Relaxed structures: Fm-3m Cu(111) on Fdd2 PtF4(110)

14 cells of Cu(111) on 2 of PtF4(110), with [2-31] along [1-10]; the film is strained by −0.3% and −4.3% in the plane and +1.6% along its normal. The learned potential PET-MAD placed the film on the substrate, for up to three pairs of terminations. DFT then relaxed up to 6 Å on each side of the interface, with the rest of the substrate held and the rest of the film rigid, and the same atoms of each slab alone.

The interface (Cu84F96Pt24), relaxed in r2SCAN+rVV10:
204
Lattice="0 6.659 0 -11.0672 0 0 0 0 46.08" pbc="T T F"
F -6.943 5.756 6.933
F -1.41 5.756 6.933
F -7.829 2.821 6.999
F -2.295 2.821 6.999
F -8.377 0.705 8.547
F -2.844 0.705 8.547
F -5.642 0.717 8.612
F -0.108 0.717 8.612
Pt -8.298 2.653 8.769
Pt -2.765 2.653 8.769
Pt -6.902 5.995 8.788
Pt -1.369 5.995 8.788
F -8.369 4.604 8.971
F -5.625 4.63 8.98
F -2.835 4.604 8.971
F -0.091 4.63 8.98
F -7.223 2.447 10.311
F -1.69 2.447 10.311
F -9.685 2.502 10.316
F -4.152 2.502 10.316
F -6.971 6.281 10.8
F -1.438 6.281 10.8
F -9.796 6.308 10.874
F -4.262 6.308 10.874
F -8.416 4.175 12.02
F -5.623 4.179 11.958
F -2.882 4.175 12.02
F -0.09 4.179 11.958
Pt -9.681 2.809 12.24
Pt -4.147 2.809 12.24
Pt -5.553 6.125 12.222
Pt -0.019 6.125 12.222
F -5.627 1.418 12.449
F -0.093 1.418 12.449
F -8.407 1.461 12.528
F -2.873 1.461 12.528
F -9.822 5.939 13.612
F -7.036 5.945 13.62
F -4.288 5.939 13.612
F -1.502 5.945 13.62
F -9.803 3.153 14.176
F -7.055 3.159 14.185
F -4.269 3.153 14.176
F -1.521 3.159 14.185
F -8.419 0.995 15.304
F -5.671 0.986 15.298
F -2.886 0.995 15.304
F -0.138 0.986 15.298
Pt -8.33 2.948 15.562
Pt -2.796 2.948 15.562
Pt -6.946 6.277 15.562
Pt -1.413 6.277 15.562
F -8.419 4.901 15.82
F -5.671 4.91 15.826
F -2.886 4.901 15.82
F -0.138 4.91 15.826
F -9.803 2.743 16.948
F -7.055 2.737 16.939
F -4.269 2.743 16.948
F -1.521 2.737 16.939
F -9.822 6.616 17.512
F -7.036 6.61 17.503
F -4.288 6.616 17.512
F -1.502 6.61 17.503
F -8.438 4.443 18.625
F -2.905 4.443 18.625
F -5.652 4.452 18.631
F -0.119 4.452 18.631
Pt -9.713 3.075 18.889
Pt -4.18 3.075 18.889
Pt -5.563 6.405 18.889
Pt -0.029 6.405 18.889
F -5.652 1.698 19.147
F -0.119 1.698 19.147
F -8.438 1.707 19.153
F -2.905 1.707 19.153
F -9.822 6.193 20.266
F -7.036 6.199 20.275
F -4.288 6.193 20.266
F -1.502 6.199 20.275
F -9.803 3.408 20.83
F -7.055 3.413 20.839
F -4.269 3.408 20.83
F -1.521 3.413 20.839
F -8.457 1.243 21.914
F -2.908 1.234 21.918
F -0.202 1.248 21.933
F -5.74 1.229 21.952
Pt -8.343 3.183 22.2
Pt -2.792 3.17 22.208
Pt -7.004 6.524 22.192
Pt -1.445 6.529 22.212
F -8.442 5.124 22.485
F -2.87 5.111 22.528
F -5.704 5.196 22.471
F -0.15 5.196 22.474
F -7.124 2.933 23.616
F -4.217 2.866 23.576
F -9.767 2.998 23.597
F -1.545 2.953 23.604
F -7.17 0.182 24.129
F -1.603 0.239 24.174
F -9.828 0.455 24.174
F -4.253 0.331 24.292
F -5.776 4.564 24.983
F -0.206 4.911 25.124
F -8.432 4.852 25.402
Pt -9.77 3.519 25.542
F -3.062 4.456 25.548
Pt -5.784 6.478 25.493
Pt -0.164 0.181 25.556
Pt -4.438 3.153 25.553
F -5.911 1.778 25.86
F -0.198 2.169 25.923
F -3.221 1.936 26.574
F -8.405 2.448 26.666
F -9.767 0.125 26.86
F -4.445 6.208 26.899
F -5.147 3.62 27.363
F -10.144 4.247 27.38
Cu -3.312 1.679 28.631
Cu -8.077 2.586 28.638
Cu -7.28 0.214 28.729
Cu -0.984 1.15 28.733
Cu -2.527 5.949 28.74
Cu -9.67 0.676 28.778
Cu -1.741 3.564 28.826
Cu -6.513 4.542 28.843
Cu -0.222 5.479 28.822
Cu -4.921 6.43 28.812
Cu -5.723 2.089 28.863
Cu -10.481 2.989 28.941
Cu -8.831 4.992 28.862
Cu -4.052 4.071 28.969
Cu -3.573 0.283 30.811
Cu -8.32 1.23 30.791
Cu -1.997 2.164 30.817
Cu -6.744 3.119 30.842
Cu -5.949 0.728 30.869
Cu -10.694 1.656 30.883
Cu -4.359 2.62 30.885
Cu -9.092 3.582 30.88
Cu -0.401 4.072 30.905
Cu -2.768 4.564 30.901
Cu -5.154 5.03 30.914
Cu -7.53 5.506 30.869
Cu -9.9 5.966 30.878
Cu -1.205 6.446 30.866
Cu -2.211 0.782 32.919
Cu -6.954 1.73 32.926
Cu -9.32 2.201 32.947
Cu -0.628 2.674 32.945
Cu -2.995 3.154 32.946
Cu -7.736 4.108 32.948
Cu -8.531 6.497 32.93
Cu -10.905 0.298 32.96
Cu -4.579 1.248 32.955
Cu -5.369 3.626 32.951
Cu -10.104 4.58 32.962
Cu -1.415 5.059 32.958
Cu -3.785 5.546 32.955
Cu -6.165 6.013 32.955
Cu -7.181 0.338 35.03
Cu -9.553 0.814 35.03
Cu -0.857 1.289 35.03
Cu -3.228 1.765 35.03
Cu -5.6 2.241 35.03
Cu -7.971 2.716 35.03
Cu -10.343 3.192 35.03
Cu -1.647 3.667 35.03
Cu -4.019 4.143 35.03
Cu -6.39 4.619 35.03
Cu -8.762 5.094 35.03
Cu -0.066 5.57 35.03
Cu -2.438 6.046 35.03
Cu -4.809 6.521 35.03
Cu -3.478 0.369 37.086
Cu -5.85 0.845 37.086
Cu -8.222 1.32 37.086
Cu -10.593 1.796 37.086
Cu -1.897 2.272 37.086
Cu -4.269 2.747 37.086
Cu -6.641 3.223 37.086
Cu -9.012 3.699 37.086
Cu -0.316 4.174 37.086
Cu -2.688 4.65 37.086
Cu -5.059 5.126 37.086
Cu -7.431 5.601 37.086
Cu -9.803 6.077 37.086
Cu -1.107 6.553 37.086
Cu -10.838 0.395 39.145
Cu -2.143 0.871 39.145
Cu -4.514 1.346 39.145
Cu -6.886 1.822 39.145
Cu -9.258 2.297 39.145
Cu -0.562 2.773 39.145
Cu -2.933 3.249 39.145
Cu -5.305 3.724 39.145
Cu -7.676 4.2 39.145
Cu -10.048 4.676 39.145
Cu -1.352 5.151 39.145
Cu -3.724 5.627 39.145
Cu -6.095 6.103 39.145
Cu -8.467 6.578 39.145

The strained slab of Fm-3m Cu(111) alone (Cu84), relaxed in r2SCAN+rVV10:
84
Lattice="0 6.659 0 -11.0672 0 0 0 0 24" pbc="T T F"
Cu -7.324 0.23 6.791
Cu -9.696 0.706 6.791
Cu -1 1.181 6.791
Cu -3.372 1.657 6.791
Cu -5.743 2.133 6.791
Cu -8.115 2.608 6.79
Cu -10.486 3.084 6.792
Cu -1.79 3.56 6.79
Cu -4.162 4.035 6.791
Cu -6.534 4.511 6.791
Cu -8.905 4.987 6.791
Cu -0.209 5.462 6.791
Cu -2.581 5.938 6.79
Cu -4.952 6.414 6.791
Cu -3.607 0.267 8.87
Cu -5.979 0.742 8.87
Cu -8.35 1.218 8.869
Cu -10.722 1.693 8.87
Cu -2.026 2.169 8.869
Cu -4.398 2.645 8.87
Cu -6.769 3.12 8.87
Cu -9.141 3.596 8.87
Cu -0.445 4.072 8.87
Cu -2.817 4.547 8.869
Cu -5.188 5.023 8.87
Cu -7.56 5.498 8.87
Cu -9.931 5.974 8.87
Cu -1.235 6.45 8.87
Cu -10.936 0.307 10.95
Cu -2.24 0.783 10.949
Cu -4.612 1.258 10.949
Cu -6.984 1.734 10.949
Cu -9.355 2.209 10.949
Cu -0.66 2.685 10.949
Cu -3.031 3.161 10.949
Cu -5.403 3.636 10.949
Cu -7.774 4.112 10.949
Cu -10.146 4.587 10.949
Cu -1.45 5.063 10.949
Cu -3.822 5.539 10.949
Cu -6.193 6.014 10.949
Cu -8.565 6.49 10.949
Cu -7.219 0.344 13.034
Cu -9.59 0.819 13.034
Cu -0.894 1.295 13.034
Cu -3.266 1.771 13.034
Cu -5.638 2.246 13.034
Cu -8.009 2.722 13.034
Cu -10.381 3.198 13.034
Cu -1.685 3.673 13.034
Cu -4.056 4.149 13.034
Cu -6.428 4.625 13.034
Cu -8.8 5.1 13.034
Cu -0.104 5.576 13.034
Cu -2.475 6.051 13.034
Cu -4.847 6.527 13.034
Cu -3.516 0.375 15.089
Cu -5.888 0.851 15.089
Cu -8.259 1.326 15.089
Cu -10.631 1.802 15.089
Cu -1.935 2.277 15.089
Cu -4.306 2.753 15.089
Cu -6.678 3.229 15.089
Cu -9.05 3.704 15.089
Cu -0.354 4.18 15.089
Cu -2.725 4.656 15.089
Cu -5.097 5.131 15.089
Cu -7.469 5.607 15.089
Cu -9.84 6.083 15.089
Cu -1.144 6.558 15.089
Cu -10.876 0.401 17.148
Cu -2.18 0.876 17.148
Cu -4.552 1.352 17.148
Cu -6.924 1.828 17.148
Cu -9.295 2.303 17.148
Cu -0.599 2.779 17.148
Cu -2.971 3.255 17.148
Cu -5.343 3.73 17.148
Cu -7.714 4.206 17.148
Cu -10.086 4.681 17.148
Cu -1.39 5.157 17.148
Cu -3.761 5.633 17.148
Cu -6.133 6.108 17.148
Cu -8.505 6.584 17.148
